Relaxed crystal structures

KBa2NbS4F2 (P-1), relaxed in r2SCAN+rVV10:
{"group": "P-1", "cell": {"a": 6.125, "b": 6.149, "c": 14.661, "alpha": 97.6, "beta": 96.89, "gamma": 85.02}, "sites": [["K", "2i", 0.2086, 0.7672, 0.4383], ["Ba", "2i", 0.0388, 0.2868, 0.1042], ["Ba", "2i", 0.5156, 0.7741, 0.1048], ["Nb", "2i", 0.8221, 0.0854, 0.2938], ["S", "2i", 0.0275, 0.8318, 0.1978], ["S", "2i", 0.5768, 0.2876, 0.1971], ["S", "2i", 0.0609, 0.291, 0.3852], ["S", "2i", 0.6463, 0.8889, 0.3745], ["F", "2i", 0.7506, 0.0005, 0.0014], ["F", "2i", 0.2509, 0.5008, 0.003]]}

Ba3TiS4F2 (P-1), relaxed in r2SCAN:
{"group": "P-1", "cell": {"a": 6.144, "b": 6.151, "c": 14.539, "alpha": 97.51, "beta": 95.63, "gamma": 85.78}, "sites": [["Ba", "2i", 0.1941, 0.7679, 0.4246], ["Ba", "2i", 0.0314, 0.286, 0.1063], ["Ba", "2i", 0.5138, 0.776, 0.1052], ["Ti", "2i", 0.8026, 0.0962, 0.2974], ["S", "2i", 0.0131, 0.8393, 0.2063], ["S", "2i", 0.5651, 0.2876, 0.2027], ["S", "2i", 0.045, 0.2911, 0.3903], ["S", "2i", 0.6533, 0.9013, 0.3901], ["F", "2i", 0.7514, -0.0002, 0.0007], ["F", "2i", 0.2493, 0.5013, 0.0028]]}

KBa4Nb3S12 (P63), relaxed in r2SCAN:
{"group": "P6_3", "cell": {"a": 12.519, "c": 9.613}, "sites": [["K", "2b", "1/3", "2/3", 0.0182], ["Ba", "2b", "1/3", "2/3", 0.5315], ["Ba", "6c", 0.2634, -0.0194, 0.2425], ["Nb", "6c", 0.3851, 0.3486, 0.2542], ["S", "6c", 0.3118, 0.4814, 0.2485], ["S", "6c", 0.5923, 0.458, 0.2903], ["S", "6c", 0.2749, 0.2006, 0.4177], ["S", "6c", 0.3593, 0.2411, 0.055]]}

KBa4Nb3S12 (P21), relaxed in r2SCAN+rVV10:
{"group": "P2_1", "cell": {"a": 12.049, "b": 9.483, "c": 12.232, "beta": 115.76}, "sites": [["K", "2a", 0.2224, 0, 0.3737], ["Ba", "2a", 0.1838, 0.7908, 0.0044], ["Ba", "2a", 0.1943, 0.4812, 0.3469], ["Ba", "2a", 0.2086, 0.2766, 0.7406], ["Ba", "2a", 0.4645, 0.7601, 0.7578], ["Nb", "2a", 0.1018, 0.763, 0.6454], ["Nb", "2a", 0.1656, 0.2667, 0.0375], ["Nb", "2a", 0.468, 0.2567, 0.616], ["S", "2a", 0.0043, 0.2949, 0.8522], ["S", "2a", 0.0825, 0.206, 0.1645], ["S", "2a", 0.0998, 0.214, 0.4659], ["S", "2a", 0.1034, 0.9708, 0.7386], ["S", "2a", 0.1944, 0.7594, 0.5197], ["S", "2a", 0.2196, 0.6138, 0.8019], ["S", "2a", 0.2736, 0.4678, 0.1104], ["S", "2a", 0.3058, 0.107, 0.0275], ["S", "2a", 0.3243, 0.7582, 0.2868], ["S", "2a", 0.3801, 0.4541, 0.6481], ["S", "2a", 0.3941, 0.0767, 0.6878], ["S", "2a", 0.4066, 0.2447, 0.4116]]}

KBa4Nb3S12 (P1), relaxed in r2SCAN+rVV10:
{"group": "P1", "cell": {"a": 9.113, "b": 12.056, "c": 12.436, "alpha": 115.26, "beta": 92.62, "gamma": 93.24}, "sites": [["K", "1a", 0.0011, -0.0004, -0.0006], ["K", "1a", 0.4442, 0.4626, 0.7614], ["Ba", "1a", 0.1695, 0.4403, 0.0637], ["Ba", "1a", 0.2182, 0.7849, 0.5872], ["Ba", "1a", 0.3021, 0.0952, 0.3685], ["Ba", "1a", 0.5083, 0.0608, 0.9735], ["Ba", "1a", 0.6452, 0.4453, 0.36], ["Ba", "1a", 0.7439, 0.7431, 0.138], ["Ba", "1a", 0.7922, 0.0883, 0.6664], ["Ba", "1a", 0.9644, 0.5222, 0.7204], ["Nb", "1a", 0.1954, 0.434, 0.3775], ["Nb", "1a", 0.2343, 0.1465, 0.7038], ["Nb", "1a", 0.264, 0.7361, 0.9857], ["Nb", "1a", 0.6969, 0.7853, 0.7408], ["Nb", "1a", 0.7229, 0.3765, 0.0186], ["Nb", "1a", 0.7592, 0.0951, 0.3509], ["S", "1a", -0.0012, 0.5335, 0.474], ["S", "1a", 0.0372, 0.6661, 0.0081], ["S", "1a", 0.1027, 0.0061, 0.5332], ["S", "1a", 0.1194, 0.3246, 0.7788], ["S", "1a", 0.1386, 0.2668, 0.2041], ["S", "1a", 0.2213, 0.0636, 0.8356], ["S", "1a", 0.2684, 0.6904, 0.7879], ["S", "1a", 0.3011, 0.9416, 0.0961], ["S", "1a", 0.3366, 0.5776, 0.3422], ["S", "1a", 0.3402, 0.378, 0.495], ["S", "1a", 0.4195, 0.6268, 0.0427], ["S", "1a", 0.4615, 0.1768, 0.6523], ["S", "1a", 0.4934, 0.347, 0.0706], ["S", "1a", 0.5421, 0.9012, 0.6907], ["S", "1a", 0.6016, 0.1631, 0.2475], ["S", "1a", 0.6221, 0.9504, 0.3854], ["S", "1a", 0.654, 0.579, 0.6363], ["S", "1a", 0.6926, 0.8367, 0.9395], ["S", "1a", 0.7379, 0.4501, 0.8807], ["S", "1a", 0.8246, 0.1932, 0.9513], ["S", "1a", 0.8334, 0.2568, 0.5257], ["S", "1a", 0.8538, 0.5181, 0.1889], ["S", "1a", 0.9223, 0.8453, 0.7095], ["S", "1a", 0.9485, 0.9976, 0.247]]}

KBa4Nb3S12 (P1), relaxed in r2SCAN:
{"group": "P1", "cell": {"a": 9.25, "b": 12.249, "c": 12.54, "alpha": 115.94, "beta": 92.49, "gamma": 93.52}, "sites": [["K", "1a", -0.0018, 0.012, 0.0005], ["K", "1a", 0.4407, 0.4596, 0.7549], ["Ba", "1a", 0.176, 0.453, 0.0708], ["Ba", "1a", 0.2112, 0.7843, 0.5921], ["Ba", "1a", 0.3118, 0.0856, 0.3682], ["Ba", "1a", 0.5102, 0.0646, 0.9744], ["Ba", "1a", 0.6422, 0.4472, 0.3602], ["Ba", "1a", 0.7465, 0.7422, 0.1314], ["Ba", "1a", 0.7841, 0.0744, 0.657], ["Ba", "1a", 0.9619, 0.5123, 0.7225], ["Nb", "1a", 0.1967, 0.4329, 0.3774], ["Nb", "1a", 0.2345, 0.1443, 0.7044], ["Nb", "1a", 0.2607, 0.7381, 0.984], ["Nb", "1a", 0.6975, 0.7856, 0.741], ["Nb", "1a", 0.7198, 0.3806, 0.0188], ["Nb", "1a", 0.7605, 0.0938, 0.3489], ["S", "1a", 1.0037, 0.5275, 0.4787], ["S", "1a", 0.0402, 0.6655, 0.0097], ["S", "1a", 0.1047, 0.0048, 0.5338], ["S", "1a", 0.1253, 0.3228, 0.7838], ["S", "1a", 0.1318, 0.2774, 0.1987], ["S", "1a", 0.2264, 0.0595, 0.8322], ["S", "1a", 0.2605, 0.6831, 0.7851], ["S", "1a", 0.2948, 0.9435, 0.0901], ["S", "1a", 0.3349, 0.5797, 0.3495], ["S", "1a", 0.3443, 0.3673, 0.4826], ["S", "1a", 0.4186, 0.6362, 0.0423], ["S", "1a", 0.4589, 0.1728, 0.652], ["S", "1a", 0.4947, 0.3512, 0.0732], ["S", "1a", 0.5383, 0.8932, 0.6899], ["S", "1a", 0.6077, 0.1647, 0.249], ["S", "1a", 0.6227, 0.9477, 0.3769], ["S", "1a", 0.6611, 0.5798, 0.6391], ["S", "1a", 0.6957, 0.8437, 0.9402], ["S", "1a", 0.7287, 0.4611, 0.8881], ["S", "1a", 0.8149, 0.1969, 0.9435], ["S", "1a", 0.8325, 0.2483, 0.5284], ["S", "1a", 0.851, 0.5196, 0.189], ["S", "1a", 0.9154, 0.851, 0.7068], ["S", "1a", 0.9483, 0.9996, 0.2463]]}

NaBa4Nb3S12 (P1), relaxed in r2SCAN+rVV10:
{"group": "P1", "cell": {"a": 8.969, "b": 12.06, "c": 12.324, "alpha": 115.29, "beta": 90.89, "gamma": 93.89}, "sites": [["Na", "1a", 0.017, 0.012, -0.0123], ["Na", "1a", 0.4535, 0.4718, 0.7584], ["Ba", "1a", 0.177, 0.4346, 0.0559], ["Ba", "1a", 0.2421, 0.8009, 0.5955], ["Ba", "1a", 0.2214, 0.1224, 0.3626], ["Ba", "1a", 0.5132, 0.0596, 0.9861], ["Ba", "1a", 0.6559, 0.4491, 0.3586], ["Ba", "1a", 0.7439, 0.7426, 0.1409], ["Ba", "1a", 0.7855, 0.1232, 0.6701], ["Ba", "1a", 0.9816, 0.5238, 0.7018], ["Nb", "1a", 0.1873, 0.4553, 0.383], ["Nb", "1a", 0.2329, 0.1538, 0.699], ["Nb", "1a", 0.264, 0.7329, 0.9796], ["Nb", "1a", 0.7078, 0.7818, 0.7499], ["Nb", "1a", 0.7253, 0.3689, 0.01], ["Nb", "1a", 0.7409, 0.0974, 0.3407], ["S", "1a", -0.0091, 0.5693, 0.4662], ["S", "1a", 0.0336, 0.6514, -0.009], ["S", "1a", 0.0918, 0.006, 0.538], ["S", "1a", 0.1069, 0.3257, 0.775], ["S", "1a", 0.1307, 0.2799, 0.2137], ["S", "1a", 0.242, 0.08, 0.8402], ["S", "1a", 0.2915, 0.6881, 0.7829], ["S", "1a", 0.2725, 0.9398, 0.093], ["S", "1a", 0.3559, 0.585, 0.3456], ["S", "1a", 0.2883, 0.4043, 0.5222], ["S", "1a", 0.4218, 0.6232, 0.0359], ["S", "1a", 0.45, 0.1938, 0.6289], ["S", "1a", 0.4979, 0.3434, 0.0767], ["S", "1a", 0.5748, 0.9092, 0.6972], ["S", "1a", 0.5522, 0.1739, 0.2711], ["S", "1a", 0.6442, 0.9505, 0.3939], ["S", "1a", 0.6539, 0.5755, 0.6383], ["S", "1a", 0.6692, 0.8267, 0.944], ["S", "1a", 0.7235, 0.4208, 0.8541], ["S", "1a", 0.8337, 0.1885, 0.9526], ["S", "1a", 0.8679, 0.2554, 0.4969], ["S", "1a", 0.8584, 0.5162, 0.1747], ["S", "1a", 0.9545, 0.8268, 0.7452], ["S", "1a", 0.9077, 1.0036, 0.2004]]}

KBa4Nb3S12 (P-1), relaxed in r2SCAN+rVV10:
{"group": "P-1", "cell": {"a": 6.863, "b": 7.127, "c": 27.204, "alpha": 98.82, "beta": 81.14, "gamma": 119.13}, "sites": [["Ba", "1a", 0, 0, 0], ["Ba", "1h", 0.5, 0.5, 0.5], ["Ba", "2i", 0.6081, 0.3741, 0.1248], ["Ba", "2i", 0.9161, 0.0826, 0.2007], ["Ba", "2i", 0.5181, 0.5146, 0.3189], ["K", "2i", 0.1647, 0.8494, 0.4458], ["Nb", "2i", 0.3061, 0.6955, 0.0724], ["Nb", "2i", 0.2169, 0.763, 0.2526], ["Nb", "2i", 0.8266, 0.1533, 0.3936], ["S", "2i", 0.3487, 0.679, 0.9885], ["S", "2i", 0.6475, 0.8416, 0.1015], ["S", "2i", 0.0856, 0.3588, 0.0994], ["S", "2i", 0.1561, 0.917, 0.1025], ["S", "2i", 0.1667, 0.7109, 0.3339], ["S", "2i", 0.8809, 0.6283, 0.2211], ["S", "2i", 0.4548, 0.1101, 0.2319], ["S", "2i", 0.3696, 0.5516, 0.216], ["S", "2i", 0.9609, 0.0992, 0.3147], ["S", "2i", 0.0961, 0.3766, 0.4444], ["S", "2i", 0.5608, 0.2602, 0.3984], ["S", "2i", 0.658, 0.8309, 0.4272]]}

KBa4Ta3S12 (P1), relaxed in r2SCAN+rVV10:
{"group": "P1", "cell": {"a": 9.135, "b": 12.061, "c": 12.433, "alpha": 115.36, "beta": 92.58, "gamma": 93.21}, "sites": [["K", "1a", 0.0003, 0.0016, 0.0005], ["K", "1a", 0.4445, 0.462, 0.7611], ["Ba", "1a", 0.171, 0.4412, 0.0644], ["Ba", "1a", 0.2173, 0.7853, 0.5886], ["Ba", "1a", 0.3018, 0.094, 0.368], ["Ba", "1a", 0.5078, 0.0616, 0.9729], ["Ba", "1a", 0.6465, 0.4446, 0.3609], ["Ba", "1a", 0.7441, 0.7426, 0.1369], ["Ba", "1a", 0.7904, 0.0875, 0.6656], ["Ba", "1a", 0.9641, 0.5212, 0.7208], ["Ta", "1a", 0.1974, 0.434, 0.3778], ["Ta", "1a", 0.2332, 0.1464, 0.704], ["Ta", "1a", 0.2632, 0.7365, 0.9855], ["Ta", "1a", 0.6977, 0.7855, 0.7412], ["Ta", "1a", 0.7237, 0.377, 0.019], ["Ta", "1a", 0.7582, 0.0946, 0.3507], ["S", "1a", 1.0012, 0.5321, 0.4742], ["S", "1a", 0.0378, 0.6666, 0.0086], ["S", "1a", 0.1023, 0.0066, 0.5338], ["S", "1a", 0.1201, 0.3248, 0.7793], ["S", "1a", 0.1398, 0.2678, 0.2038], ["S", "1a", 0.221, 0.0642, 0.836], ["S", "1a", 0.2679, 0.6892, 0.7877], ["S", "1a", 0.3002, 0.942, 0.0948], ["S", "1a", 0.3375, 0.5779, 0.3438], ["S", "1a", 0.3411, 0.3767, 0.4943], ["S", "1a", 0.4191, 0.6287, 0.0431], ["S", "1a", 0.4601, 0.1759, 0.653], ["S", "1a", 0.495, 0.3484, 0.071], ["S", "1a", 0.5421, 0.8992, 0.69], ["S", "1a", 0.6029, 0.1622, 0.2464], ["S", "1a", 0.6216, 0.9501, 0.3844], ["S", "1a", 0.655, 0.5795, 0.6375], ["S", "1a", 0.6928, 0.8381, 0.9397], ["S", "1a", 0.737, 0.4511, 0.8816], ["S", "1a", 0.8238, 0.1935, 0.9508], ["S", "1a", 0.8308, 0.2565, 0.5257], ["S", "1a", 0.8542, 0.5175, 0.189], ["S", "1a", 0.9218, 0.8462, 0.7097], ["S", "1a", 0.9476, 0.998, 0.2475]]}

KBa4Nb3S12 (P-1), relaxed in r2SCAN:
{"group": "P-1", "cell": {"a": 9.347, "b": 12.211, "c": 12.478, "alpha": 116.06, "beta": 90.56, "gamma": 92.04}, "sites": [["K", "2i", 0.1948, 0.1961, 0.2315], ["Ba", "2i", 0.0099, 0.2486, 0.8462], ["Ba", "2i", 0.253, 0.524, 0.7315], ["Ba", "2i", 0.2876, 0.8209, 0.4885], ["Ba", "2i", 0.4745, 0.1856, 0.9236], ["Nb", "2i", 0.2322, 0.1641, 0.5315], ["Nb", "2i", 0.245, 0.8815, 0.8537], ["Nb", "2i", 0.2763, 0.4912, 0.1152], ["S", "2i", 0.0386, 0.2814, 0.6072], ["S", "2i", 0.0427, 0.4504, 0.131], ["S", "2i", 0.1384, 0.7447, 0.6756], ["S", "2i", 0.1593, 0.0729, 0.9382], ["S", "2i", 0.1827, 0.9983, 0.3568], ["S", "2i", 0.2187, 0.7874, 0.9748], ["S", "2i", 0.307, 0.0959, 0.6652], ["S", "2i", 0.3114, 0.4096, 0.9144], ["S", "2i", 0.3146, 0.6981, 0.2092], ["S", "2i", 0.4013, 0.293, 0.5122], ["S", "2i", 0.4138, 0.392, 0.1928], ["S", "2i", 0.4802, 0.8989, 0.8257]]}

KBa4Nb3S12 (P-1), relaxed in r2SCAN+rVV10:
{"group": "P-1", "cell": {"a": 9.235, "b": 12.109, "c": 12.326, "alpha": 115.8, "beta": 90.53, "gamma": 92.33}, "sites": [["K", "2i", 0.1939, 0.1952, 0.2301], ["Ba", "2i", 0.011, 0.2508, 0.8452], ["Ba", "2i", 0.2527, 0.5246, 0.7271], ["Ba", "2i", 0.294, 0.824, 0.4915], ["Ba", "2i", 0.4747, 0.187, 0.926], ["Nb", "2i", 0.2315, 0.1656, 0.5284], ["Nb", "2i", 0.2422, 0.8817, 0.8528], ["Nb", "2i", 0.2788, 0.493, 0.1168], ["S", "2i", 0.0353, 0.2817, 0.6041], ["S", "2i", 0.0417, 0.4524, 0.1313], ["S", "2i", 0.1337, 0.7442, 0.6734], ["S", "2i", 0.1556, 0.0738, 0.9384], ["S", "2i", 0.182, 0.997, 0.3537], ["S", "2i", 0.2157, 0.7863, 0.9747], ["S", "2i", 0.3118, 0.1006, 0.6653], ["S", "2i", 0.3153, 0.4128, 0.9142], ["S", "2i", 0.3175, 0.701, 0.2121], ["S", "2i", 0.4, 0.2962, 0.5056], ["S", "2i", 0.4137, 0.3918, 0.1966], ["S", "2i", 0.4801, 0.8991, 0.8235]]}
